Relaxed structures: P63/mmc Hf(0001) on Cmcm Pd3S(001)

7 cells of Hf(0001) on 3 of Pd3S(001), with [1-100] along [010]; the film is strained by −0.8% and −2.8% in the plane and +0.7% along its normal. The learned potential PET-MAD placed the film on the substrate, for up to three pairs of terminations. DFT then relaxed up to 6 Å on each side of the interface, with the rest of the substrate held and the rest of the film rigid, and the same atoms of each slab alone.

The interface (Hf35Pd36S12), relaxed in r2SCAN+rVV10:
83
Lattice="-3.1518 4.3332 0 -7.3601 -8.6664 0 0 0 38.4" pbc="T T F"
Pd -10.42 -4.454 7.676
Pd -5.865 -4.454 7.676
Pd -4.462 -0.121 7.676
S -8.323 -7.338 8.993
S -6.921 -3.004 8.993
S -5.518 1.329 8.993
Pd -5.974 -6.747 9.139
Pd -8.207 -5.058 9.141
Pd -4.571 -2.413 9.139
Pd -6.805 -0.725 9.141
Pd -2.25 -0.725 9.141
Pd -3.168 1.92 9.139
Pd -10.502 -4.343 10.646
Pd -5.947 -4.343 10.646
Pd -4.544 -0.01 10.646
Pd -7.293 -6.317 12.214
S -9.517 -5.694 12.222
S -4.962 -5.694 12.222
Pd -8.21 -3.671 12.214
Pd -3.656 -3.671 12.214
Pd -5.89 -1.984 12.214
S -3.559 -1.361 12.222
Pd -2.253 0.662 12.214
Pd -4.487 2.35 12.214
Pd -5.957 -4.333 13.776
Pd -4.555 0 13.776
Pd 0 0 13.776
Pd -8.268 -4.978 15.322
S -7 -2.925 15.255
Pd -4.649 -2.293 15.338
S -5.569 1.41 15.277
Pd -3.225 1.989 15.317
Pd -6.897 -0.616 15.361
Pd -2.308 -0.627 15.432
S -0.967 1.331 15.417
Pd -6.062 -6.651 15.456
Pd -6.025 -4.183 16.871
Pd -4.632 0.087 16.876
Pd -3.092 4.231 16.944
Pd -3.707 -3.211 18.265
Pd -6.377 -1.727 18.268
Pd -7.217 -6.484 18.467
Pd -8.109 -3.732 18.55
Pd -2.137 0.496 18.494
Pd -4.445 2.205 18.555
S -9.54 -5.663 18.698
S -5.257 -5.079 18.784
S -4.093 -1.007 18.776
Hf -7.565 -8.349 20.538
Hf -5.423 -3.306 20.614
Hf -5.656 -0.17 20.621
Hf -7.893 -5.22 20.794
Hf -8.241 -2.119 20.801
Hf -2.766 -1.451 20.793
Hf -3.074 1.595 20.803
Hf -3.6 -3.135 23.148
Hf -8.62 -6.89 23.164
Hf -6.122 -4.909 23.214
Hf -9.011 -3.757 23.186
Hf -6.381 -1.849 23.157
Hf -3.917 0.001 23.217
Hf -4.132 3.108 23.189
Hf -7.6 -8.292 25.762
Hf -7.899 -5.197 25.762
Hf -5.346 -3.34 25.762
Hf -8.199 -2.102 25.762
Hf -2.793 -1.483 25.762
Hf -5.645 -0.245 25.762
Hf -3.092 1.612 25.762
Hf -8.676 -6.821 28.332
Hf -6.122 -4.964 28.332
Hf -8.975 -3.726 28.332
Hf -3.569 -3.106 28.332
Hf -6.422 -1.868 28.332
Hf -3.869 -0.011 28.332
Hf -4.168 3.084 28.332
Hf -7.606 -8.295 30.778
Hf -7.906 -5.2 30.778
Hf -5.352 -3.343 30.778
Hf -8.205 -2.105 30.778
Hf -2.799 -1.486 30.778
Hf -5.652 -0.248 30.778
Hf -3.099 1.609 30.778

The strained slab of P63/mmc Hf(0001) alone (Hf35), relaxed in r2SCAN+rVV10:
35
Lattice="-3.1518 4.3332 0 -7.3601 -8.6664 0 0 0 23.04" pbc="T T F"
Hf -7.26 -5.478 6.542
Hf -10.111 -4.241 6.542
Hf -4.707 -3.622 6.542
Hf -7.559 -2.385 6.542
Hf -2.153 -1.765 6.543
Hf -5.006 -0.527 6.542
Hf -2.453 1.33 6.542
Hf -8.029 -7.105 8.922
Hf -5.476 -5.248 8.922
Hf -8.328 -4.01 8.924
Hf -2.923 -3.391 8.923
Hf -5.775 -2.153 8.923
Hf -3.222 -0.296 8.923
Hf -3.521 2.799 8.923
Hf -7.242 -5.489 11.521
Hf -10.095 -4.251 11.521
Hf -4.689 -3.632 11.521
Hf -7.541 -2.394 11.521
Hf -2.136 -1.774 11.521
Hf -4.988 -0.536 11.521
Hf -2.435 1.321 11.521
Hf -8.018 -7.112 14.092
Hf -5.465 -5.255 14.092
Hf -8.318 -4.017 14.092
Hf -2.912 -3.398 14.092
Hf -5.765 -2.16 14.092
Hf -3.212 -0.303 14.092
Hf -3.511 2.792 14.092
Hf -7.249 -5.492 16.538
Hf -10.101 -4.254 16.538
Hf -4.695 -3.635 16.538
Hf -7.548 -2.397 16.538
Hf -2.142 -1.778 16.538
Hf -4.995 -0.54 16.538
Hf -2.442 1.318 16.538

The interface (Hf35Pd36S12), relaxed in r2SCAN+rVV10:
83
Lattice="-3.1518 4.3332 0 -7.3601 -8.6664 0 0 0 35.84" pbc="T T F"
S -8.282 -7.397 6.524
S -6.879 -3.064 6.524
S -5.477 1.27 6.524
Pd -5.942 -6.774 6.778
Pd -8.189 -5.096 6.781
Pd -4.539 -2.44 6.778
Pd -6.786 -0.762 6.781
Pd -2.232 -0.762 6.781
Pd -3.136 1.893 6.778
Pd -10.487 -4.359 8.193
Pd -5.933 -4.359 8.193
Pd -4.53 -0.026 8.193
Pd -7.295 -6.316 9.766
S -9.52 -5.687 9.787
S -4.966 -5.687 9.787
Pd -8.209 -3.665 9.766
Pd -3.655 -3.665 9.766
Pd -5.893 -1.982 9.766
S -3.563 -1.354 9.787
Pd -2.252 0.668 9.766
Pd -4.49 2.351 9.766
Pd -5.957 -4.333 11.338
Pd -4.555 0 11.338
Pd 0 0 11.338
Pd -4.588 -2.368 12.743
Pd -6.817 -0.74 12.842
S -7.043 -3.059 12.909
Pd -2.328 -0.674 12.921
S -5.475 1.309 12.919
S -1.003 1.373 12.907
Pd -3.232 1.99 12.855
Pd -6.094 -6.631 12.996
Pd -8.328 -4.981 13.226
Pd -5.785 -4.215 14.474
Pd -4.59 -0.082 14.571
Pd -0.234 0.068 14.556
S -4.396 -2.334 15.101
Pd -2.49 2.063 15.418
Pd -7.186 -6.185 15.826
Pd -2.198 -1.827 15.82
S -7.98 -1.713 16.08
Pd -8.772 -3.879 16.779
Pd -1.116 0.225 17.136
Pd -3.814 0.605 17.245
Pd -6.035 -4.198 17.253
Pd -6.445 0.26 17.258
Pd -4.778 -1.864 17.363
S -9.076 -6.003 17.519
Hf -7.493 -2.143 18.578
Hf -2.205 -1.75 18.63
Hf -7.233 -5.394 19.22
Hf -10.107 -4.163 19.287
Hf -4.736 -3.461 19.546
Hf -5.056 -0.402 19.54
Hf -2.48 1.304 19.455
Hf -8.315 -3.922 21.687
Hf -3.598 2.912 21.725
Hf -8.038 -6.978 21.801
Hf -5.529 -5.241 21.803
Hf -2.913 -3.227 21.879
Hf -5.904 -2.033 21.874
Hf -3.237 -0.254 21.884
Hf -7.289 -5.388 24.367
Hf -10.142 -4.15 24.367
Hf -4.736 -3.531 24.367
Hf -7.589 -2.293 24.367
Hf -2.183 -1.674 24.367
Hf -5.036 -0.436 24.367
Hf -2.482 1.421 24.367
Hf -8.066 -7.012 26.938
Hf -5.513 -5.155 26.938
Hf -8.365 -3.917 26.938
Hf -2.959 -3.298 26.938
Hf -5.812 -2.06 26.938
Hf -3.259 -0.203 26.938
Hf -3.558 2.893 26.938
Hf -7.296 -5.391 29.383
Hf -10.148 -4.153 29.383
Hf -4.743 -3.534 29.383
Hf -7.595 -2.296 29.383
Hf -2.189 -1.677 29.383
Hf -5.042 -0.439 29.383
Hf -2.489 1.418 29.383
